Relaxed surfaces of MgBe2Se3 (Cmc21)

Miller indices refer to the conventional cell with roughly a = 11.5 Å, b = 6.6 Å, c = 6.2 Å. A slab's termination, or an adsorbate's site, needn't be the most stable one. Unless it was free, the lattice is the bulk crystal's, which may come from another functional.

A (010) slab with O added as an adsorbate (12 Be, 6 Mg, 1 O and 18 Se atoms), relaxed in r2SCAN+rVV10 with the first 20 atoms held:
37
Lattice="6.1934 0 0 0 11.4945 0 0 0 22.2883" pbc="T T F"
Se 3.967 2.147 5.799
Se 3.967 9.347 5.799
Se 3.582 5.747 6.09
Be 5.913 1.93 6.523
Mg 6.016 5.747 6.464
Be 5.913 9.564 6.523
Se 0.654 0 6.889
Mg 3.259 0 6.953
Be 3.22 3.791 7.087
Be 3.22 7.704 7.087
Se 0.91 3.6 7.246
Se 0.91 7.894 7.246
Se 4.012 3.62 9.215
Se 4.012 7.875 9.215
Be 0.059 3.781 9.343
Be 0.059 7.713 9.343
Mg 0.115 0 9.448
Se 3.739 0 9.531
Se 0.643 5.747 10.257
Mg 3.212 5.747 10.341
Be 3.073 1.987 10.394
Be 3.195 9.532 10.462
Se 0.856 2.119 10.611
Se 0.957 9.346 10.593
Se 3.874 2.437 12.405
Se 4.137 9.309 12.565
Be 0.269 9.298 12.737
Be 6.112 2.088 12.769
Mg 0.149 5.693 12.823
Se 3.759 5.788 12.9
Be 2.696 3.948 13.303
Be 2.898 7.69 13.315
Mg 3.807 0.167 13.394
O 5.792 0.698 13.398
Se 0.95 11.028 13.923
Se 0.806 3.625 14.1
Se 0.961 7.728 14.081

A (010) slab with O added as an adsorbate (12 Be, 6 Mg, 1 O and 18 Se atoms), relaxed in r2SCAN+rVV10 with the first 20 atoms held:
37
Lattice="6.1934 0 0 0 11.4945 0 0 0 22.2883" pbc="T T F"
Se 3.967 2.147 5.799
Se 3.967 9.347 5.799
Se 3.582 5.747 6.09
Be 5.913 1.93 6.523
Mg 6.016 5.747 6.464
Be 5.913 9.564 6.523
Se 0.654 0 6.889
Mg 3.259 0 6.953
Be 3.22 3.791 7.087
Be 3.22 7.704 7.087
Se 0.91 3.6 7.246
Se 0.91 7.894 7.246
Se 4.012 3.62 9.215
Se 4.012 7.875 9.215
Be 0.059 3.781 9.343
Be 0.059 7.713 9.343
Mg 0.115 0 9.448
Se 3.739 0 9.531
Se 0.643 5.747 10.257
Mg 3.212 5.747 10.341
Be 3.156 9.526 10.428
Be 3.157 1.964 10.454
Se 0.916 2.13 10.578
Se 0.924 9.361 10.583
Se 4.015 9.379 12.503
Se 4.009 2.142 12.556
Be 0.132 1.969 12.709
Be 0.076 9.619 12.672
Mg 0.139 5.7 12.815
Se 3.706 5.757 12.884
Be 2.824 3.814 13.294
Mg 2.96 11.488 13.417
Be 3.057 7.736 13.617
Se 0.512 0.021 13.711
Se 0.872 3.601 14.014
Se 0.389 7.943 14.096
O 2.102 8.04 14.692

A (010) slab with O added as an adsorbate (12 Be, 6 Mg, 1 O and 18 Se atoms), relaxed in r2SCAN+rVV10 with the first 20 atoms held:
37
Lattice="6.1934 0 0 0 11.4945 0 0 0 22.2883" pbc="T T F"
Se 3.967 2.147 5.799
Se 3.967 9.347 5.799
Se 3.582 5.747 6.09
Be 5.913 1.93 6.523
Mg 6.016 5.747 6.464
Be 5.913 9.564 6.523
Se 0.654 0 6.889
Mg 3.259 0 6.953
Be 3.22 3.791 7.087
Be 3.22 7.704 7.087
Se 0.91 3.6 7.246
Se 0.91 7.894 7.246
Se 4.012 3.62 9.215
Se 4.012 7.875 9.215
Be 0.059 3.781 9.343
Be 0.059 7.713 9.343
Mg 0.115 0 9.448
Se 3.739 0 9.531
Se 0.643 5.747 10.257
Mg 3.212 5.747 10.341
Be 3.116 1.953 10.32
Be 3.155 9.531 10.514
Se 0.943 2.136 10.627
Se 0.907 9.374 10.59
Se 4.331 1.986 12.206
Se 3.975 9.396 12.63
Be 0.115 9.529 12.736
Mg 0.046 5.725 12.847
Be 0.277 1.922 12.862
Se 3.621 5.596 12.927
Be 2.808 7.622 13.277
Mg 3.054 0.225 13.588
O 3.301 2.292 13.727
Be 2.618 3.665 13.696
Se 0.598 11.454 13.791
Se 0.845 7.853 13.974
Se 0.581 3.644 14.188

A (010) slab with O added as an adsorbate (12 Be, 6 Mg, 1 O and 18 Se atoms), relaxed in r2SCAN+rVV10 with the first 20 atoms held:
37
Lattice="6.1934 0 0 0 11.4945 0 0 0 22.2883" pbc="T T F"
Se 3.967 2.147 5.799
Se 3.967 9.347 5.799
Se 3.582 5.747 6.09
Be 5.913 1.93 6.523
Mg 6.016 5.747 6.464
Be 5.913 9.564 6.523
Se 0.654 0 6.889
Mg 3.259 0 6.953
Be 3.22 3.791 7.087
Be 3.22 7.704 7.087
Se 0.91 3.6 7.246
Se 0.91 7.894 7.246
Se 4.012 3.62 9.215
Se 4.012 7.875 9.215
Be 0.059 3.781 9.343
Be 0.059 7.713 9.343
Mg 0.115 0 9.448
Se 3.739 0 9.531
Se 0.643 5.747 10.257
Mg 3.212 5.747 10.341
Be 3.178 1.999 10.514
Be 3.179 9.494 10.514
Se 0.913 2.171 10.61
Se 0.915 9.323 10.609
Se 5.21 5.743 11.95
Se 3.976 2.327 12.603
Se 3.979 9.168 12.601
Be 0.082 2.023 12.763
Be 0.082 9.471 12.76
O 2.738 5.743 13.085
Mg 2.967 -0.001 13.283
Be 2.726 4.203 13.307
Be 2.728 7.287 13.303
Se 0.478 0 13.601
Mg 0.686 5.746 13.848
Se 1.031 3.356 14.336
Se 1.036 8.137 14.331

A (010) slab with O added as an adsorbate (12 Be, 6 Mg, 1 O and 18 Se atoms), relaxed in r2SCAN+rVV10 with the first 20 atoms held:
37
Lattice="6.1934 0 0 0 11.4945 0 0 0 22.2883" pbc="T T F"
Se 3.967 2.147 5.799
Se 3.967 9.347 5.799
Se 3.582 5.747 6.09
Be 5.913 1.93 6.523
Mg 6.016 5.747 6.464
Be 5.913 9.564 6.523
Se 0.654 0 6.889
Mg 3.259 0 6.953
Be 3.22 3.791 7.087
Be 3.22 7.704 7.087
Se 0.91 3.6 7.246
Se 0.91 7.894 7.246
Se 4.012 3.62 9.215
Se 4.012 7.875 9.215
Be 0.059 3.781 9.343
Be 0.059 7.713 9.343
Mg 0.115 0 9.448
Se 3.739 0 9.531
Se 0.643 5.747 10.257
Mg 3.212 5.747 10.341
Be 3.156 1.951 10.444
Be 3.156 9.544 10.445
Se 0.919 2.127 10.571
Se 0.918 9.367 10.572
Se 3.996 2.128 12.529
Se 3.995 9.373 12.53
Be 0.09 2.037 12.664
Be 0.091 9.457 12.666
Mg 0.171 5.747 12.844
Se 3.754 5.75 12.902
Be 2.83 3.81 13.27
Be 2.83 7.69 13.271
Se 0.234 0.001 13.695
Mg 3.418 0.005 13.891
Se 0.882 3.592 13.999
Se 0.881 7.903 14.001
O 1.714 0.005 14.664

A (010) slab with S added as an adsorbate (12 Be, 6 Mg, 1 S and 18 Se atoms), relaxed in r2SCAN+rVV10 with the first 20 atoms held:
37
Lattice="6.1934 0 0 0 11.4945 0 0 0 22.2883" pbc="T T F"
Se 3.967 2.147 5.799
Se 3.967 9.347 5.799
Se 3.582 5.747 6.09
Be 5.913 1.93 6.523
Mg 6.016 5.747 6.464
Be 5.913 9.564 6.523
Se 0.654 0 6.889
Mg 3.259 0 6.953
Be 3.22 3.791 7.087
Be 3.22 7.704 7.087
Se 0.91 3.6 7.246
Se 0.91 7.894 7.246
Se 4.012 3.62 9.215
Se 4.012 7.875 9.215
Be 0.059 3.781 9.343
Be 0.059 7.713 9.343
Mg 0.115 0 9.448
Se 3.739 0 9.531
Se 0.643 5.747 10.257
Mg 3.212 5.747 10.341
Be 3.17 1.951 10.456
Be 3.17 9.543 10.456
Se 0.923 2.126 10.575
Se 0.923 9.369 10.575
Se 3.995 2.109 12.539
Se 3.994 9.384 12.541
Be 0.085 2.064 12.662
Be 0.084 9.433 12.661
Mg 0.173 5.747 12.846
Se 3.76 5.745 12.897
Be 2.84 3.804 13.271
Be 2.84 7.686 13.267
Se 0.605 0 13.58
Mg 3.427 0.001 13.967
Se 0.886 3.601 14.004
Se 0.885 7.891 14.001
S 5.432 0 15.35

A (010) slab with S added as an adsorbate (12 Be, 6 Mg, 1 S and 18 Se atoms), relaxed in r2SCAN+rVV10 with the first 20 atoms held:
37
Lattice="6.1934 0 0 0 11.4945 0 0 0 22.2883" pbc="T T F"
Se 3.967 2.147 5.799
Se 3.967 9.347 5.799
Se 3.582 5.747 6.09
Be 5.913 1.93 6.523
Mg 6.016 5.747 6.464
Be 5.913 9.564 6.523
Se 0.654 0 6.889
Mg 3.259 0 6.953
Be 3.22 3.791 7.087
Be 3.22 7.704 7.087
Se 0.91 3.6 7.246
Se 0.91 7.894 7.246
Se 4.012 3.62 9.215
Se 4.012 7.875 9.215
Be 0.059 3.781 9.343
Be 0.059 7.713 9.343
Mg 0.115 0 9.448
Se 3.739 0 9.531
Se 0.643 5.747 10.257
Mg 3.212 5.747 10.341
Be 3.158 9.531 10.422
Be 3.163 1.957 10.462
Se 0.919 2.13 10.587
Se 0.923 9.368 10.573
Se 4.013 9.344 12.47
Se 4.013 2.098 12.572
Be 0.135 1.954 12.716
Be 0.086 9.665 12.655
Mg 0.162 5.607 12.819
Se 3.737 5.73 12.88
Be 2.856 3.791 13.305
Mg 2.979 11.422 13.474
Be 3.045 7.709 13.619
Se 0.515 0.015 13.73
Se 0.907 3.558 14.047
Se 0.576 7.904 13.968
S 2.296 8.13 15.378

A (010) slab with S added as an adsorbate (12 Be, 6 Mg, 1 S and 18 Se atoms), relaxed in r2SCAN+rVV10 with the first 20 atoms held:
37
Lattice="6.1934 0 0 0 11.4945 0 0 0 22.2883" pbc="T T F"
Se 3.967 2.147 5.799
Se 3.967 9.347 5.799
Se 3.582 5.747 6.09
Be 5.913 1.93 6.523
Mg 6.016 5.747 6.464
Be 5.913 9.564 6.523
Se 0.654 0 6.889
Mg 3.259 0 6.953
Be 3.22 3.791 7.087
Be 3.22 7.704 7.087
Se 0.91 3.6 7.246
Se 0.91 7.894 7.246
Se 4.012 3.62 9.215
Se 4.012 7.875 9.215
Be 0.059 3.781 9.343
Be 0.059 7.713 9.343
Mg 0.115 0 9.448
Se 3.739 0 9.531
Se 0.643 5.747 10.257
Mg 3.212 5.747 10.341
Be 3.102 1.969 10.34
Be 3.152 9.527 10.495
Se 0.948 2.129 10.564
Se 0.91 9.366 10.578
Se 4.27 1.796 12.321
Se 3.999 9.314 12.586
Be 0.289 1.873 12.723
Be 0.131 9.51 12.718
Mg 0.045 5.769 12.81
Se 3.64 5.638 12.916
Be 2.8 7.61 13.26
Se 0.582 11.427 13.737
Mg 3.044 11.44 13.689
Be 2.627 3.85 13.781
Se 0.582 3.645 14.002
Se 0.853 7.857 13.993
S 3.692 2.272 14.448

A (010) slab (12 Be, 6 Mg and 18 Se atoms), relaxed in r2SCAN+rVV10 with the first 20 atoms held:
36
Lattice="6.1934 0 0 0 11.4945 0 0 0 22.2883" pbc="T T F"
Se 3.967 2.147 5.799
Se 3.967 9.347 5.799
Se 3.582 5.747 6.09
Be 5.913 1.93 6.523
Mg 6.016 5.747 6.464
Be 5.913 9.564 6.523
Se 0.654 0 6.889
Mg 3.259 0 6.953
Be 3.22 3.791 7.087
Be 3.22 7.704 7.087
Se 0.91 3.6 7.246
Se 0.91 7.894 7.246
Se 4.012 3.62 9.215
Se 4.012 7.875 9.215
Be 0.059 3.781 9.343
Be 0.059 7.713 9.343
Mg 0.115 0 9.448
Se 3.739 0 9.531
Se 0.643 5.747 10.257
Mg 3.212 5.747 10.341
Be 3.157 1.967 10.444
Be 3.157 9.528 10.444
Se 0.916 2.128 10.572
Se 0.916 9.367 10.572
Se 4.006 2.148 12.541
Se 4.007 9.346 12.54
Be 0.121 1.958 12.698
Be 0.122 9.536 12.698
Mg 0.163 5.748 12.835
Se 3.75 5.747 12.899
Mg 2.919 -0.001 13.318
Be 2.814 3.818 13.264
Be 2.815 7.676 13.264
Se 0.486 0 13.693
Se 0.867 3.601 13.987
Se 0.868 7.895 13.988
